Relaxed structures from a DFT study of CH3C(O)CHC(CH2)O adsorbed on Co(0001)

They can include metastable forms and reference structures, such as a clean host or a free molecule. Learned potentials proposed many of the starting structures, and made any amorphous part.

A slab (C5Co64H6O2, net moment 103.8 μB), relaxed in rev-vdW-DF2 with the first 32 atoms held:
77
Lattice="9.913 0 0 -4.9565 8.5849 0 0 0 22.5" pbc="T T F"
Co 0 1.431 6
Co 2.478 1.431 6
Co 4.957 1.431 6
Co 7.435 1.431 6
Co -1.239 3.577 6
Co 1.239 3.577 6
Co 3.717 3.577 6
Co 6.196 3.577 6
Co -2.478 5.723 6
Co 0 5.723 6
Co 2.478 5.723 6
Co 4.957 5.723 6
Co -3.717 7.87 6
Co -1.239 7.87 6
Co 1.239 7.87 6
Co 3.717 7.87 6
Co 1.239 0.715 8.001
Co 3.717 0.715 8.001
Co 6.196 0.715 8.001
Co 8.674 0.715 8.001
Co 0 2.862 8.001
Co 2.478 2.862 8.001
Co 4.957 2.862 8.001
Co 7.435 2.862 8.001
Co -1.239 5.008 8.001
Co 1.239 5.008 8.001
Co 3.717 5.008 8.001
Co 6.196 5.008 8.001
Co -2.478 7.154 8.001
Co 0 7.154 8.001
Co 2.478 7.154 8.001
Co 4.957 7.154 8.001
Co 0.003 1.422 10.04
Co 2.485 1.427 10.03
Co 4.966 1.446 10.029
Co 7.443 1.428 10.039
Co -1.235 3.579 10.02
Co 1.246 3.577 10.014
Co -2.485 5.717 10.02
Co 0.008 5.731 10.019
Co -3.697 7.872 9.998
Co -1.218 7.877 10.022
Co 1.256 7.869 10.031
Co 3.71 7.868 10.049
Co 3.729 3.585 10.069
Co 6.194 3.591 10.074
Co 2.494 5.724 10.067
Co 4.957 5.707 10.079
Co 2.422 2.838 11.948
Co -1.225 5.002 11.95
Co -2.414 7.16 11.934
Co 5.015 7.217 11.929
Co 1.251 0.718 11.99
Co 3.729 0.72 11.958
Co 6.199 0.718 11.956
Co 8.678 0.727 12.016
Co 4.951 2.85 12.048
Co -0.01 2.868 11.954
Co 7.456 2.857 11.958
Co 1.182 4.97 11.953
Co 2.438 7.116 12.047
Co 0.014 7.154 11.961
Co 6.276 5.05 12.087
Co 3.61 4.952 12.166
O 4.615 3.909 13.684
O 3.351 6.388 13.702
C 4.778 8.336 13.735
C 4.594 6.892 13.837
H 8.819 0.326 14.017
C 5.74 6.016 14.045
C 5.723 4.587 14.07
H 0.72 0.163 14.223
H 6.879 2.827 14.536
H -3.29 6.488 14.486
C 6.683 3.831 14.947
H -2.277 4.366 15.057
H 6.229 3.702 15.946

A slab (C5Co64H6O2, net moment 103.8 μB), relaxed in rev-vdW-DF2 with the first 32 atoms held:
77
Lattice="9.913 0 0 -4.9565 8.5849 0 0 0 22.5" pbc="T T F"
Co 0 1.431 6
Co 2.478 1.431 6
Co 4.957 1.431 6
Co 7.435 1.431 6
Co -1.239 3.577 6
Co 1.239 3.577 6
Co 3.717 3.577 6
Co 6.196 3.577 6
Co -2.478 5.723 6
Co 0 5.723 6
Co 2.478 5.723 6
Co 4.957 5.723 6
Co -3.717 7.87 6
Co -1.239 7.87 6
Co 1.239 7.87 6
Co 3.717 7.87 6
Co 1.239 0.715 8.001
Co 3.717 0.715 8.001
Co 6.196 0.715 8.001
Co 8.674 0.715 8.001
Co 0 2.862 8.001
Co 2.478 2.862 8.001
Co 4.957 2.862 8.001
Co 7.435 2.862 8.001
Co -1.239 5.008 8.001
Co 1.239 5.008 8.001
Co 3.717 5.008 8.001
Co 6.196 5.008 8.001
Co -2.478 7.154 8.001
Co 0 7.154 8.001
Co 2.478 7.154 8.001
Co 4.957 7.154 8.001
Co 0.006 1.426 10.03
Co 2.482 1.408 10.022
Co 4.953 1.42 10.019
Co 7.438 1.424 10.014
Co -1.231 3.579 10.04
Co 1.247 3.558 9.998
Co 3.718 3.585 10.02
Co 6.195 3.572 10.019
Co -2.473 5.718 10.038
Co -0.003 5.73 10.049
Co -3.727 7.853 10.03
Co -1.231 7.855 10.031
Co 2.492 5.73 10.079
Co 4.942 5.717 10.074
Co 1.246 7.855 10.067
Co 3.716 7.854 10.069
Co 8.666 0.774 11.948
Co 2.504 2.802 11.935
Co 4.968 2.852 11.949
Co 1.212 4.925 11.929
Co 1.24 0.703 11.959
Co 3.723 0.703 11.961
Co 6.199 0.783 11.954
Co 0.002 2.849 11.99
Co 7.423 2.866 11.953
Co -1.249 4.998 12.015
Co 6.209 4.991 11.957
Co -2.48 7.149 11.956
Co 0.012 7.207 12.047
Co 4.963 7.163 12.05
Co 3.719 4.916 12.086
Co 2.472 7.273 12.167
C 0.117 4.572 13.735
O 1.096 6.779 13.702
O 3.876 6.917 13.685
C 1.277 5.451 13.838
C 2.607 4.892 14.043
H -0.838 5.079 14.017
C 3.838 5.618 14.069
H 0.208 3.587 14.223
H 2.636 3.891 14.484
H 5.939 5.489 14.541
C 4.969 5.16 14.949
H 4.977 4.067 15.057
H 4.851 5.615 15.949

A slab (C5Co64H6O2, net moment 104 μB), relaxed in rev-vdW-DF2 with the first 32 atoms held:
77
Lattice="9.913 0 0 -4.9565 8.5849 0 0 0 22.5" pbc="T T F"
Co 0 1.431 6
Co 2.478 1.431 6
Co 4.957 1.431 6
Co 7.435 1.431 6
Co -1.239 3.577 6
Co 1.239 3.577 6
Co 3.717 3.577 6
Co 6.196 3.577 6
Co -2.478 5.723 6
Co 0 5.723 6
Co 2.478 5.723 6
Co 4.957 5.723 6
Co -3.717 7.87 6
Co -1.239 7.87 6
Co 1.239 7.87 6
Co 3.717 7.87 6
Co 1.239 0.715 8.001
Co 3.717 0.715 8.001
Co 6.196 0.715 8.001
Co 8.674 0.715 8.001
Co 0 2.862 8.001
Co 2.478 2.862 8.001
Co 4.957 2.862 8.001
Co 7.435 2.862 8.001
Co -1.239 5.008 8.001
Co 1.239 5.008 8.001
Co 3.717 5.008 8.001
Co 6.196 5.008 8.001
Co -2.478 7.154 8.001
Co 0 7.154 8.001
Co 2.478 7.154 8.001
Co 4.957 7.154 8.001
Co -0.008 1.435 10.044
Co 2.471 1.433 10.015
Co 4.967 1.421 10.039
Co -1.236 3.576 10.028
Co 3.722 3.584 10.033
Co 6.202 3.574 10.027
Co -2.468 5.725 10.025
Co 4.949 5.714 10.049
Co -3.71 7.867 10.031
Co -1.232 7.867 10.036
Co 1.239 7.864 10.045
Co 3.735 7.881 10.001
Co 7.432 1.416 10.06
Co 1.234 3.598 10.053
Co 0.024 5.728 10.069
Co 2.486 5.698 10.056
Co 3.659 0.741 11.945
Co 2.46 2.849 11.942
Co 2.553 7.153 11.919
Co 1.234 0.72 11.966
Co 8.683 0.7 12.024
Co -0.021 2.865 11.973
Co 4.971 2.851 11.951
Co 7.44 2.853 11.967
Co -1.236 5.003 11.968
Co 6.237 5.001 11.958
Co -2.49 7.147 11.962
Co -0.063 7.186 12.028
Co 4.979 7.155 11.968
Co 6.151 0.743 12.054
Co 1.237 5.016 12.113
Co 3.77 4.962 12.066
O 0.822 8.095 13.635
C 1.855 7.226 13.823
C 3.199 7.76 13.82
O 3.59 4.807 13.993
H 8.195 0.249 14.099
C 1.443 5.853 14.136
C 2.331 4.763 14.338
H 3.977 7.151 14.294
H 0.452 5.778 14.594
H 2.311 2.645 14.743
H 0.805 3.497 15.227
C 1.898 3.577 15.158
H 2.312 3.697 16.174

A slab (C5Co64H6O2, net moment 103.9 μB), relaxed in rev-vdW-DF2 with the first 32 atoms held:
77
Lattice="9.913 0 0 -4.9565 8.5849 0 0 0 22.5" pbc="T T F"
Co 0 1.431 6
Co 2.478 1.431 6
Co 4.957 1.431 6
Co 7.435 1.431 6
Co -1.239 3.577 6
Co 1.239 3.577 6
Co 3.717 3.577 6
Co 6.196 3.577 6
Co -2.478 5.723 6
Co 0 5.723 6
Co 2.478 5.723 6
Co 4.957 5.723 6
Co -3.717 7.87 6
Co -1.239 7.87 6
Co 1.239 7.87 6
Co 3.717 7.87 6
Co 1.239 0.715 8.001
Co 3.717 0.715 8.001
Co 6.196 0.715 8.001
Co 8.674 0.715 8.001
Co 0 2.862 8.001
Co 2.478 2.862 8.001
Co 4.957 2.862 8.001
Co 7.435 2.862 8.001
Co -1.239 5.008 8.001
Co 1.239 5.008 8.001
Co 3.717 5.008 8.001
Co 6.196 5.008 8.001
Co -2.478 7.154 8.001
Co 0 7.154 8.001
Co 2.478 7.154 8.001
Co 4.957 7.154 8.001
Co -0.005 1.427 10.039
Co 2.485 1.425 10.038
Co 4.934 1.421 10.014
Co 7.457 1.426 10.039
Co -1.243 3.571 10.045
Co 1.233 3.577 10.025
Co 3.718 3.574 10.035
Co 6.201 3.561 10.04
Co -2.471 5.717 10.029
Co 2.479 5.723 10.033
Co 4.959 5.71 10.02
Co -3.708 7.871 10.017
Co 3.721 7.869 10.047
Co 0.001 5.743 10.052
Co -1.214 7.88 10.071
Co 1.24 7.85 10.061
Co 6.168 0.785 11.911
Co -2.478 7.117 11.945
Co 5.013 7.11 11.941
Co 1.222 0.712 11.954
Co -0.003 2.861 11.973
Co 2.451 2.891 11.958
Co 4.943 2.874 11.974
Co 7.429 2.858 12.024
Co -1.233 4.993 11.97
Co 1.241 5.01 11.965
Co 3.73 5 11.965
Co 6.204 4.997 11.963
Co 2.55 7.131 12.027
Co 3.651 0.736 12.057
Co 8.712 0.678 12.054
Co 0.003 7.145 12.118
O 2.859 8.342 13.656
C 6.542 0.203 13.83
C 6.322 1.635 13.811
O 3.587 0.488 13.977
H 7.228 2.21 14.097
C 0.61 7.741 14.141
H 5.401 2.001 14.279
C -0.784 7.95 14.309
H 1.043 6.844 14.594
H -2.614 6.862 14.671
C -1.606 6.968 15.102
H -1.129 5.982 15.165
H -1.727 7.374 16.122

A slab (C5Co64H6O2, net moment 103.9 μB), relaxed in rev-vdW-DF2 with the first 32 atoms held:
77
Lattice="9.913 0 0 -4.9565 8.5849 0 0 0 22.5" pbc="T T F"
Co 0 1.431 6
Co 2.478 1.431 6
Co 4.957 1.431 6
Co 7.435 1.431 6
Co -1.239 3.577 6
Co 1.239 3.577 6
Co 3.717 3.577 6
Co 6.196 3.577 6
Co -2.478 5.723 6
Co 0 5.723 6
Co 2.478 5.723 6
Co 4.957 5.723 6
Co -3.717 7.87 6
Co -1.239 7.87 6
Co 1.239 7.87 6
Co 3.717 7.87 6
Co 1.239 0.715 8.001
Co 3.717 0.715 8.001
Co 6.196 0.715 8.001
Co 8.674 0.715 8.001
Co 0 2.862 8.001
Co 2.478 2.862 8.001
Co 4.957 2.862 8.001
Co 7.435 2.862 8.001
Co -1.239 5.008 8.001
Co 1.239 5.008 8.001
Co 3.717 5.008 8.001
Co 6.196 5.008 8.001
Co -2.478 7.154 8.001
Co 0 7.154 8.001
Co 2.478 7.154 8.001
Co 4.957 7.154 8.001
Co -0.016 1.429 10.037
Co 2.48 1.425 10.031
Co 4.94 1.422 10.016
Co 7.446 1.418 10.046
Co -1.246 3.573 10.034
Co 1.238 3.571 10.022
Co 3.719 3.576 10.034
Co 6.196 3.568 10.029
Co -2.472 5.738 10.045
Co 0.003 5.732 10.034
Co 2.481 5.727 10.028
Co 4.959 5.715 10.018
Co -3.696 7.869 10.035
Co 3.723 7.876 10.049
Co -1.217 7.862 10.078
Co 1.241 7.857 10.061
Co 1.19 0.743 11.944
Co 5.007 7.117 11.938
Co 3.675 0.753 12.011
Co 6.15 0.791 11.953
Co -0.008 2.872 11.97
Co 2.463 2.874 11.959
Co 4.944 2.874 11.98
Co 7.426 2.877 11.981
Co -1.234 4.991 11.955
Co 1.262 4.989 11.951
Co 3.736 4.998 11.962
Co 6.212 5.016 11.958
Co 2.563 7.133 12.021
Co -2.49 7.193 12.048
Co 8.682 0.699 12.077
Co 0.047 7.062 12.104
O -1.625 8.336 13.694
O 2.818 8.36 13.665
C 6.462 0.105 13.843
C 6.106 1.495 13.92
C -0.761 7.401 14.128
C 0.65 7.527 14.094
H 6.929 2.159 14.225
H 5.139 1.745 14.368
H -2.357 6.023 14.614
H 1.193 6.7 14.563
C -1.372 6.326 14.995
H -0.722 5.443 15.062
H -1.509 6.737 16.011
